Relaxed crystal structures

LuO(OH) (Pnma), relaxed in r2SCAN+D4:
{"group": "Pnma", "cell": {"a": 10.991, "b": 3.523, "c": 4.236}, "sites": [["Lu", "4c", 0.1557, 0.25, 0.973], ["O", "4c", 0.2225, 0.25, 0.4728], ["O", "4c", 0.9695, 0.25, 0.2219], ["H", "4c", -0.0395, 0.25, 0.4476]]}

HfONH (Pnma), relaxed in r2SCAN+D4:
{"group": "Pnma", "cell": {"a": 10.561, "b": 3.376, "c": 4.121}, "sites": [["Hf", "4c", 0.1415, 0.25, 0.9705], ["O", "4c", 0.2181, 0.25, 0.4615], ["N", "4c", 0.9641, 0.25, 0.2211], ["H", "4c", 0.9556, 0.25, 0.4649]]}

HfONH (Pnma), relaxed in r2SCAN+D4:
{"group": "Pnma", "cell": {"a": 10.42, "b": 3.266, "c": 5.007}, "sites": [["Hf", "4c", 0.1394, 0.25, 0.9905], ["O", "4c", 0.7873, 0.25, 0.2274], ["N", "4c", 0.9537, 0.25, 0.7937], ["H", "4c", 0.9465, 0.25, 0.5911]]}

HfONH (Pnma), relaxed in r2SCAN+D4:
{"group": "Pnma", "cell": {"a": 10.41, "b": 3.269, "c": 4.899}, "sites": [["Hf", "4c", 0.1508, 0.25, 0.9021], ["N", "4c", 0.8079, 0.25, 0.3382], ["O", "4c", 0.9415, 0.25, 0.8259], ["H", "4c", 0.9076, 0.25, 0.6342]]}

HfONH (Pnma), relaxed in r2SCAN+D4:
{"group": "Pnma", "cell": {"a": 7.829, "b": 3.406, "c": 5.588}, "sites": [["Hf", "4c", 0.1712, 0.25, 0.1345], ["O", "4c", 0.8932, 0.25, 0.1209], ["N", "4c", 0.3644, 0.25, 0.8692], ["H", "4c", 0.4899, 0.25, 0.9125]]}

LuO(OH) (Pnma), relaxed in r2SCAN+D4:
{"group": "Pnma", "cell": {"a": 7.863, "b": 3.539, "c": 5.803}, "sites": [["Lu", "4c", 0.1643, 0.25, 0.1206], ["O", "4c", 0.8762, 0.25, 0.1122], ["O", "4c", 0.3869, 0.25, 0.8727], ["H", "4c", 0.5054, 0.25, 0.9121]]}

HfONH (Pnma), relaxed in r2SCAN:
{"group": "Pnma", "cell": {"a": 7.846, "b": 3.414, "c": 5.6}, "sites": [["Hf", "4c", 0.1711, 0.25, 0.1343], ["O", "4c", 0.8934, 0.25, 0.1209], ["N", "4c", 0.3639, 0.25, 0.8688], ["H", "4c", 0.4892, 0.25, 0.9123]]}

TaN2H (Pnma), relaxed in r2SCAN+D4:
{"group": "Pnma", "cell": {"a": 7.722, "b": 3.256, "c": 5.421}, "sites": [["Ta", "4c", 0.1742, 0.25, 0.1189], ["N", "4c", 0.8831, 0.25, 0.1238], ["N", "4c", 0.3748, 0.25, 0.8686], ["H", "4c", 0.4998, 0.25, 0.9202]]}

LuF3 (Pnma), relaxed in r2SCAN+D4:
{"group": "Pnma", "cell": {"a": 7.14, "b": 3.878, "c": 6.924}, "sites": [["Lu", "4c", 0.1981, 0.25, 0.6339], ["F", "4c", 0.2416, 0.25, 0.3116], ["F", "4c", 0.4952, 0.25, 0.6396], ["F", "4c", 0.8897, 0.25, 0.5006]]}

HfONH (P-421m), relaxed in r2SCAN+D4:
{"group": "P-42_1m", "cell": {"a": 5.273, "c": 5.091}, "sites": [["Hf", "4e", 0.2154, 0.7154, 0.2241], ["O", "2a", 0, 0, 0], ["O", "2c", 0, 0.5, 0.9103], ["N", "4e", 0.3283, 0.8283, 0.6054], ["H", "4e", 0.2098, 0.7098, 0.7036]]}

LuO(OH) (P-421m), relaxed in r2SCAN+D4:
{"group": "P-42_1m", "cell": {"a": 5.438, "c": 5.297}, "sites": [["Lu", "4e", 0.2185, 0.7185, 0.1995], ["O", "2a", 0, 0, 0], ["O", "2c", 0, 0.5, 0.9058], ["O", "4e", 0.3239, 0.8239, 0.6004], ["H", "4e", 0.2138, 0.7138, 0.6914]]}

HfONH (I4/m), relaxed in r2SCAN+D4:
{"group": "I4/m", "cell": {"a": 10.91, "c": 3.268}, "sites": [["Hf", "8h", 0.3495, 0.161, 0], ["O", "8h", 0.5405, 0.1606, 0], ["N", "8h", 0.1546, 0.2058, 0], ["H", "8h", 0.0917, 0.1372, 0]]}
